Relaxed point defects in SnSc2Na2S6 (C2/m)

Each is one defect in a periodic cell, named by the atoms that it adds and removes. Nearby atoms may have rearranged, and its site needn't be the most stable one. Unless it was free, the lattice is the bulk crystal's, which may come from another functional.

Sc in place of one S atom (Na10S29Sc11Sn5, charge +4, atomic moments summing to 0.6 μB), relaxed in r2SCAN:
55
Lattice="-8.5831 0 6.6987 0 11.222 0 -7.5539 5.611 -6.7424" pbc="T T T"
Sn -7.576 11.22 -6.694
S -6.507 9.258 -5.348
S -6.506 13.191 -5.35
Na -11.628 7.569 -3.316
Na -8.54 9.385 -3.261
Na -8.536 13.054 -3.258
Na -11.631 14.867 -3.319
Na -5.393 3.601 -3.207
Na -5.401 7.622 -3.204
S -14.029 7.429 -1.656
S -14.026 15.011 -1.663
S -4.402 5.611 -1.363
S -14.058 11.22 -1.399
S -7.522 3.705 -1.258
S -10.731 5.611 -1.342
S -7.525 7.512 -1.255
S -10.683 9.338 -1.333
S -4.32 9.435 -1.263
S -4.316 13.004 -1.266
S -10.684 13.099 -1.336
S -7.568 11.22 -1.217
Sn -12.792 5.605 0.021
Sc -12.885 9.368 -0.012
Sc -12.882 13.066 -0.004
Sc -9.697 3.751 0.144
Sc -3.277 3.77 0.089
Sn -6.465 5.608 0.112
Sc -3.271 7.45 0.085
Sn -9.703 11.22 0.075
Sc -9.696 7.468 0.155
Sc -6.45 9.321 0.186
Sn -3.25 11.22 0.156
Sc -6.447 13.119 0.185
S -2.036 1.799 1.403
S -2.035 9.42 1.401
S -11.827 11.217 1.449
S -11.905 3.696 1.491
S -8.579 5.607 1.543
S -2.065 5.61 1.499
S -11.917 7.52 1.493
S -5.349 3.763 1.577
S -5.345 7.456 1.57
S -8.593 9.442 1.744
S -8.593 12.996 1.736
S -5.405 11.221 1.76
Na -7.506 3.883 3.391
Na -7.495 7.332 3.388
Na -10.926 9.352 3.411
Sc -7.496 11.22 3.439
Na -10.922 13.089 3.408
S -9.764 3.831 5.191
S -9.757 7.384 5.184
S -9.507 11.222 5.156
Sc -8.677 2.085 6.465
Sc -8.677 9.134 6.459

Sc in place of one Na atom (Na9S30Sc11Sn5, charge +2), loosely relaxed in r2SCAN:
55
Lattice="-8.5831 0 6.6987 0 11.222 0 -7.5539 5.611 -6.7424" pbc="T T T"
Sn -7.539 11.248 -6.681
Sc -7.534 14.964 -6.682
Sc -7.559 7.484 -6.573
S -6.476 13.089 -5.258
S -6.383 5.588 -5.238
S -6.518 9.394 -5.098
S -9.647 7.629 -5.015
Na -5.301 3.707 -3.358
Na -5.235 7.383 -3.399
Sc -8.616 9.334 -3.39
Na -8.62 13.227 -3.39
S -7.59 7.625 -1.767
S -10.715 9.394 -1.678
S -7.606 11.217 -1.641
S -7.469 3.778 -1.492
S -10.852 5.589 -1.54
S -4.265 9.288 -1.546
S -10.766 13.089 -1.523
S -14.01 14.98 -1.469
S -4.322 5.577 -1.351
S -14.043 7.503 -1.396
S -14.053 11.206 -1.44
S -4.203 13.094 -1.376
Sc -9.675 7.484 -0.205
Sc -6.476 9.327 -0.174
Sc -9.704 3.739 -0.099
Sn -3.31 11.082 -0.11
Sn -9.697 11.252 -0.099
Sc -6.453 13.117 -0.07
Sn -12.908 5.614 -0.039
Sc -3.23 7.511 0.028
Sc -12.913 9.358 -0.039
Sc -12.909 13.114 -0.039
Sc -3.211 3.718 0.138
Sn -6.371 5.471 0.077
S -8.623 9.364 1.247
S -8.543 5.661 1.279
S -11.776 7.507 1.313
S -5.475 7.484 1.337
S -5.361 11.185 1.316
S -8.603 13.072 1.329
S -11.809 3.756 1.39
S -11.767 11.202 1.358
S -5.422 3.674 1.513
S -2.214 9.39 1.458
S -2.075 5.603 1.606
Na -7.56 7.49 3.327
Na -4.384 9.329 3.32
Na -10.665 9.356 3.288
Na -10.706 13.099 3.331
Na -4.446 1.766 3.363
Na -7.603 3.742 3.378
S -9.66 7.459 5.33
S -9.645 3.751 5.414
S -9.722 11.276 5.382

Sc in place of one Sn atom (Na10S30Sc11Sn4, charge -1), loosely relaxed in r2SCAN:
55
Lattice="-8.5831 0 6.6987 0 11.222 0 -7.5539 5.611 -6.7424" pbc="T T T"
S -6.425 5.613 -5.315
S -6.478 9.327 -5.302
S -6.479 13.111 -5.302
Na -5.398 3.722 -3.405
Na -11.844 7.493 -3.392
Na -5.397 7.495 -3.399
Na -8.617 9.368 -3.417
Na -8.616 13.066 -3.415
S -7.516 3.746 -1.467
S -10.806 5.608 -1.462
S -13.97 7.478 -1.48
S -7.517 7.473 -1.466
S -10.729 9.352 -1.468
S -4.294 9.358 -1.453
S -13.977 11.222 -1.478
S -7.584 11.218 -1.452
S -10.729 13.089 -1.471
S -4.295 13.083 -1.451
S -13.966 14.965 -1.477
S -4.356 5.608 -1.449
Sc -0.004 1.911 -0.004
Sc -9.685 3.724 -0.026
Sc -3.179 3.756 -0.01
Sn -12.907 5.611 -0.024
Sn -6.45 5.609 -0.018
Sc -9.687 7.495 -0.025
Sc -3.182 7.463 -0.009
Sc -6.445 9.336 -0.023
Sc 0 9.311 -0.002
Sc -12.945 9.375 -0.041
Sn -9.682 11.223 -0.029
Sn -3.217 11.218 -0.026
Sc -12.943 13.067 -0.038
Sc -6.449 13.106 -0.022
S -2.168 1.857 1.439
S -11.838 3.743 1.406
S -5.397 3.739 1.42
S -8.55 5.612 1.404
S -2.161 5.61 1.428
S -11.84 7.478 1.405
S -5.398 7.48 1.419
S -8.618 9.358 1.418
S -2.164 9.358 1.441
S -11.771 11.22 1.406
S -5.317 11.223 1.413
S -8.618 13.086 1.42
Na -4.29 9.339 3.349
Na -7.514 3.767 3.359
Na -7.512 7.471 3.358
Na -10.734 9.334 3.355
Na -10.735 13.106 3.36
S -9.649 3.725 5.244
S -9.649 7.496 5.248
S -9.703 11.219 5.264
Sc -8.582 5.608 6.698

Sn in place of one S atom (Na10S29Sc10Sn6, charge -2), loosely relaxed in r2SCAN:
55
Lattice="-8.5831 0 6.6987 0 11.222 0 -7.5539 5.611 -6.7424" pbc="T T T"
Sc -7.59 14.886 -6.704
Sn -7.437 10.969 -6.609
S -6.496 5.719 -5.373
S -6.397 13.194 -5.167
Na -5.451 3.897 -3.424
Na -5.371 7.306 -3.359
Na -8.733 9.341 -3.383
Na -8.757 13.06 -3.364
Sn -5.44 11.2 -3.331
S -4.486 13.081 -1.747
S -4.357 9.147 -1.561
S -10.752 9.174 -1.617
S -7.514 11.184 -1.561
S -13.822 11.276 -1.601
S -7.576 3.763 -1.519
S -10.887 5.615 -1.506
S -4.337 5.563 -1.485
S -7.556 7.422 -1.535
S -14.027 7.569 -1.473
S -10.817 13.242 -1.502
S -14.013 14.977 -1.463
Sc -12.743 9.421 -0.302
Sc -9.721 3.745 -0.057
Sc -3.171 3.743 -0.056
Sn -12.947 5.623 -0.061
Sn -6.476 5.57 -0.067
Sc -9.687 7.448 -0.063
Sc -12.903 13.132 -0.071
Sc -3.186 7.379 0.018
Sc -6.501 9.283 -0.006
Sn -3.266 11.126 0.024
Sn -9.695 11.253 0.025
Sc -6.531 13.07 -0.037
S -5.374 3.685 1.327
S -11.956 7.553 1.343
S -1.998 2.006 1.379
S -11.862 3.822 1.417
S -8.563 5.601 1.379
S -5.39 7.406 1.376
S -8.599 9.138 1.426
S -5.639 11.188 1.441
S -8.606 13.26 1.431
S -2.26 5.525 1.477
S -2.135 9.172 1.47
S -12.013 11.183 1.485
Na -4.34 1.788 3.231
Na -10.715 13.072 3.231
Na -7.488 3.808 3.3
Na -7.483 7.429 3.338
Na -10.675 9.161 3.314
Na -4.372 9.346 3.302
S -9.727 3.635 5.094
S -9.561 11.038 5.094
S -9.519 7.271 5.389
Sc -8.745 1.694 6.385

Sn in place of one Na atom (Na9S30Sc10Sn6, charge +3), loosely relaxed in r2SCAN:
55
Lattice="-8.5831 0 6.6987 0 11.222 0 -7.5539 5.611 -6.7424" pbc="T T T"
Sn -7.533 11.25 -6.685
Sc -7.53 14.963 -6.678
Sc -7.546 7.471 -6.605
S -6.483 13.083 -5.256
S -6.392 5.592 -5.246
S -6.527 9.4 -5.085
S -9.61 11.196 -5.082
S -9.619 7.667 -4.98
Na -5.299 3.71 -3.377
Na -5.244 7.343 -3.408
Sn -8.61 9.377 -3.409
Na -8.619 13.285 -3.384
S -7.623 7.68 -1.827
S -10.709 9.4 -1.684
S -7.635 11.188 -1.687
S -4.293 9.266 -1.569
S -7.439 3.795 -1.47
S -10.846 5.584 -1.534
S -10.761 13.082 -1.522
S -14.014 14.978 -1.469
S -14.036 7.509 -1.39
S -14.054 11.206 -1.437
S -4.201 13.105 -1.373
S -4.322 5.57 -1.332
Sc -9.686 7.464 -0.176
Sn -3.343 11.046 -0.161
Sc -9.703 3.733 -0.1
Sc -6.492 9.33 -0.14
Sc -12.889 9.373 -0.06
Sn -9.709 11.257 -0.085
Sc -6.44 13.141 -0.052
Sn -12.909 5.601 -0.036
Sc -3.256 7.54 0.012
Sc -12.91 13.119 -0.035
Sc -3.185 3.721 0.098
Sn -6.34 5.436 0.135
S -8.531 5.658 1.284
S -11.782 7.51 1.308
S -5.485 7.491 1.337
S -8.63 9.363 1.252
S -5.37 11.186 1.298
S -8.586 13.062 1.32
S -11.798 3.753 1.391
S -2.237 9.404 1.441
S -11.775 11.202 1.361
S -5.389 3.651 1.531
Na -7.573 7.495 3.346
Na -10.672 9.348 3.278
Na -4.384 9.324 3.333
Na -10.696 13.096 3.321
Na -4.435 1.736 3.372
Na -7.594 3.736 3.387
S -9.632 3.754 5.401
S -9.679 7.451 5.35
S -9.736 11.273 5.384

Sn in place of one Na atom (Na9S30Sc10Sn6, charge +1), loosely relaxed in r2SCAN:
55
Lattice="-8.5831 0 6.6987 0 11.222 0 -7.5539 5.611 -6.7424" pbc="T T T"
Sc -7.551 7.473 -6.734
S -6.425 5.606 -5.303
S -6.478 9.356 -5.272
S -6.496 13.08 -5.299
Na -5.38 3.732 -3.382
Na -5.336 7.429 -3.385
Sn -8.624 9.305 -3.386
Na -8.617 13.159 -3.387
S -7.505 3.761 -1.464
S -10.812 5.605 -1.476
S -13.987 7.477 -1.465
S -7.523 7.489 -1.513
S -10.762 9.361 -1.491
S -4.307 9.355 -1.499
S -14.03 11.216 -1.475
S -7.577 11.236 -1.476
S -10.748 13.077 -1.48
S -13.977 14.969 -1.486
S -4.347 5.6 -1.437
S -4.278 13.087 -1.447
Sn -3.25 11.184 -0.051
Sc -9.686 3.727 -0.041
Sc -3.226 3.732 -0.006
Sn -12.913 5.602 -0.04
Sn -6.427 5.578 0.006
Sc -9.686 7.473 -0.038
Sc -3.251 7.524 -0.028
Sc -12.916 9.346 -0.036
Sc -6.452 9.341 -0.033
Sn -9.684 11.249 -0.011
Sc -12.915 13.105 -0.042
Sc -6.44 13.137 -0.011
Sc -16.126 14.955 -0.04
S -11.842 3.742 1.401
S -8.547 5.615 1.386
S -2.098 5.639 1.43
S -11.838 7.476 1.386
S -5.409 7.477 1.411
S -8.621 9.363 1.38
S -2.175 9.37 1.426
S -11.785 11.22 1.391
S -5.332 11.222 1.387
S -8.605 13.086 1.411
S -2.163 1.875 1.478
S -5.38 3.746 1.455
Na -7.529 3.741 3.349
Na -7.527 7.49 3.339
Na -4.303 9.347 3.341
Na -10.738 9.354 3.313
Na -10.739 13.102 3.33
Na -4.352 1.831 3.352
S -9.64 3.755 5.286
S -9.659 7.478 5.256
S -9.713 11.227 5.273
Sn -8.569 5.638 6.674

Sn in place of one Sc atom (Na10S30Sc9Sn6, charge +1), loosely relaxed in r2SCAN:
55
Lattice="-8.5831 0 6.6987 0 11.222 0 -7.5539 5.611 -6.7424" pbc="T T T"
S -6.441 5.647 -5.334
S -6.508 9.314 -5.305
S -6.489 13.077 -5.287
Na -5.392 3.722 -3.353
Na -11.839 7.482 -3.391
Na -5.371 7.472 -3.36
Na -8.622 9.37 -3.365
Na -8.629 13.101 -3.376
S -7.514 3.755 -1.453
S -10.808 5.61 -1.474
S -4.344 5.605 -1.451
S -14.01 7.46 -1.468
S -7.513 7.481 -1.472
S -10.744 9.361 -1.484
S -4.271 9.366 -1.472
S -14.045 11.213 -1.459
S -7.575 11.227 -1.454
S -10.744 13.08 -1.464
S -13.977 14.968 -1.469
S -4.284 13.091 -1.44
Sn -0.002 1.892 0
Sc -9.681 3.734 -0.022
Sc -3.272 3.754 -0.003
Sn -12.882 5.596 -0.037
Sn -6.464 5.621 -0.027
Sc -9.674 7.487 -0.036
Sc -3.231 7.495 -0.01
Sc -6.448 9.347 -0.027
Sc -12.852 9.365 -0.044
Sn -9.669 11.232 -0.021
Sn -3.242 11.205 -0.012
Sc -12.901 13.101 -0.037
Sc -6.464 13.098 -0.011
S -2.13 1.847 1.428
S -5.38 3.745 1.436
S -11.86 3.752 1.422
S -8.557 5.618 1.408
S -2.09 5.608 1.412
S -11.85 7.479 1.397
S -5.39 7.468 1.415
S -8.617 9.363 1.405
S -2.155 9.356 1.429
S -11.783 11.22 1.408
S -5.315 11.227 1.425
S -8.624 13.089 1.425
Na -7.509 3.752 3.312
Na -7.504 7.491 3.331
Na -10.74 9.331 3.305
Na -4.291 9.342 3.348
Na -10.763 13.095 3.32
S -9.644 7.464 5.238
S -9.618 3.709 5.255
S -9.685 11.257 5.284
Sn -8.582 5.63 6.698
Sc -8.582 9.289 6.697

Sn in place of one Sc atom (Na10S30Sc9Sn6, charge -1), loosely relaxed in r2SCAN:
55
Lattice="-8.5831 0 6.6987 0 11.222 0 -7.5539 5.611 -6.7424" pbc="T T T"
S -6.414 5.511 -5.259
S -6.449 9.412 -5.272
S -6.482 13.082 -5.303
Na -5.356 3.698 -3.352
Na -11.841 7.486 -3.389
Na -5.389 7.464 -3.376
Na -8.618 9.373 -3.394
Na -8.616 13.1 -3.39
S -7.52 3.74 -1.47
S -10.809 5.605 -1.464
S -13.903 7.51 -1.505
S -7.524 7.489 -1.473
S -10.727 9.365 -1.469
S -4.287 9.358 -1.451
S -14.022 11.227 -1.489
S -7.553 11.226 -1.459
S -10.736 13.101 -1.478
S -4.283 13.106 -1.455
S -13.97 14.944 -1.488
S -4.352 5.613 -1.437
Sn -0.001 1.89 0.001
Sc -9.673 3.732 -0.036
Sc -3.242 3.759 0.001
Sn -12.917 5.597 -0.033
Sn -6.471 5.621 -0.024
Sc -9.693 7.482 -0.031
Sc -3.224 7.499 0.005
Sc -6.459 9.344 -0.011
Sc -12.882 9.365 -0.047
Sn -16.133 11.237 -0.044
Sn -9.665 11.226 -0.024
Sn -3.214 11.217 -0.016
Sc -12.904 13.093 -0.049
Sc -6.441 13.093 -0.022
S -11.838 3.74 1.403
S -5.408 3.761 1.423
S -8.571 5.616 1.412
S -2.114 5.622 1.438
S -11.848 7.481 1.406
S -5.392 7.483 1.428
S -8.606 9.337 1.421
S -11.786 11.216 1.403
S -5.323 11.221 1.414
S -8.609 13.104 1.417
S -2.236 1.902 1.467
S -2.169 9.345 1.451
Na -7.519 3.755 3.339
Na -7.513 7.488 3.343
Na -10.769 9.301 3.306
Na -4.295 9.344 3.349
Na -10.741 13.068 3.331
S -9.676 3.806 5.222
S -9.712 11.121 5.213
S -9.648 7.468 5.258
Sc -8.58 9.327 6.697

One interstitial Na atom (Na21S60Sc20Sn10, charge +1), relaxed in r2SCAN:
111
Lattice="-4.3265 11.222 -6.7336 -4.3265 -11.222 -6.7336 -11.8105 5.611 6.6899" pbc="T T T"
Na -6.494 -1.875 -10.098
Na -12.944 1.784 -10.116
Na -9.648 3.699 -10.107
S -5.39 -7.459 -8.156
S -5.389 -3.766 -8.16
S -8.622 -1.872 -8.167
S -11.903 -0.015 -8.18
S -5.451 -0.007 -8.166
S -15.077 1.862 -8.217
S -8.611 1.856 -8.191
S -5.389 3.746 -8.181
S -11.847 3.754 -8.24
S -8.68 5.611 -8.178
S -5.39 7.475 -8.176
Sn -14.016 0 -6.764
Sc -10.773 1.873 -6.768
Sc -14.022 3.718 -6.765
Sn -17.271 5.61 -6.77
Sc -14.019 7.502 -6.766
Sc -4.332 -9.346 -6.719
Sc -7.543 -7.503 -6.736
Sc -7.54 -3.718 -6.736
Sc -10.79 -1.873 -6.734
Sn -7.547 0 -6.737
Sc -7.545 3.724 -6.743
Sn -10.759 5.61 -6.737
Sn -4.326 5.61 -6.729
Sc -7.546 7.495 -6.742
Sc -4.335 9.337 -6.721
S -12.88 5.611 -5.355
S -6.493 -9.36 -5.282
S -6.44 -5.611 -5.272
S -9.715 -3.754 -5.262
S -12.952 -1.856 -5.311
S -6.486 -1.862 -5.285
S -16.112 0.007 -5.336
S -9.66 0.015 -5.321
S -12.941 1.872 -5.335
S -6.489 1.862 -5.295
S -9.727 3.74 -5.317
S -16.174 3.765 -5.342
S -19.355 5.613 -5.327
S -6.431 5.609 -5.306
S -16.173 7.458 -5.347
S -9.726 7.482 -5.318
S -12.94 9.351 -5.335
S -6.497 9.359 -5.288
S -9.662 11.207 -5.319
Na -8.618 -5.61 -3.384
Na -11.915 -3.699 -3.395
Na -5.323 -3.705 -3.372
Na -15.087 -1.862 -3.41
Na -8.62 -1.782 -3.386
Na -15.069 1.875 -3.404
Na -8.615 1.886 -3.385
Na -2.16 1.869 -3.359
Na -11.854 3.745 -3.401
Na -5.39 3.738 -3.372
Na -18.286 7.473 -3.402
Na -11.846 7.482 -3.394
Na -5.382 7.476 -3.366
Na -8.621 9.336 -3.383
Na -15.076 9.351 -3.408
S -10.797 -5.611 -1.496
S -13.985 -3.754 -1.479
S -7.52 -3.755 -1.506
S -10.743 -1.862 -1.486
S -4.287 -1.861 -1.457
S -14.019 -0.002 -1.485
S -10.739 1.862 -1.48
S -13.976 3.746 -1.484
S -10.806 5.612 -1.462
S -13.973 7.474 -1.484
S -7.51 7.482 -1.451
S -10.748 9.359 -1.473
S -14.037 11.222 -1.471
S -13.984 14.974 -1.477
S -7.575 0.015 -1.449
S -1.126 0.006 -1.426
S -4.296 1.871 -1.433
S -7.51 3.74 -1.45
S -4.357 5.61 -1.413
Sc -12.905 -1.877 -0.049
Sc -6.447 -1.873 -0.033
Sn -16.103 0.001 -0.042
Sn -9.685 0.001 -0.03
Sn -3.225 -0.002 -0.004
Sc -12.901 1.884 -0.046
Sc -6.463 1.873 -0.001
Sc -16.131 3.735 -0.039
Sc -9.691 3.727 -0.025
Sn -12.911 5.612 -0.038
Sn -6.477 5.612 -0.031
Sc -16.133 7.495 -0.043
Sc -9.691 7.498 -0.024
Sc -12.914 9.338 -0.034
Sc -12.916 13.096 -0.039
S -15.062 -1.858 1.401
S -11.783 -0.007 1.392
S -15.063 1.858 1.399
S -8.623 1.86 1.423
S -11.848 3.747 1.409
S -15.01 5.61 1.393
S -8.557 5.611 1.41
S -11.847 7.475 1.413
S -15.074 9.358 1.406
S -15.071 13.087 1.407
S -5.39 3.755 1.472
Na -10.757 1.855 3.331
Na -7.588 3.706 3.337
Na -13.964 3.754 3.326
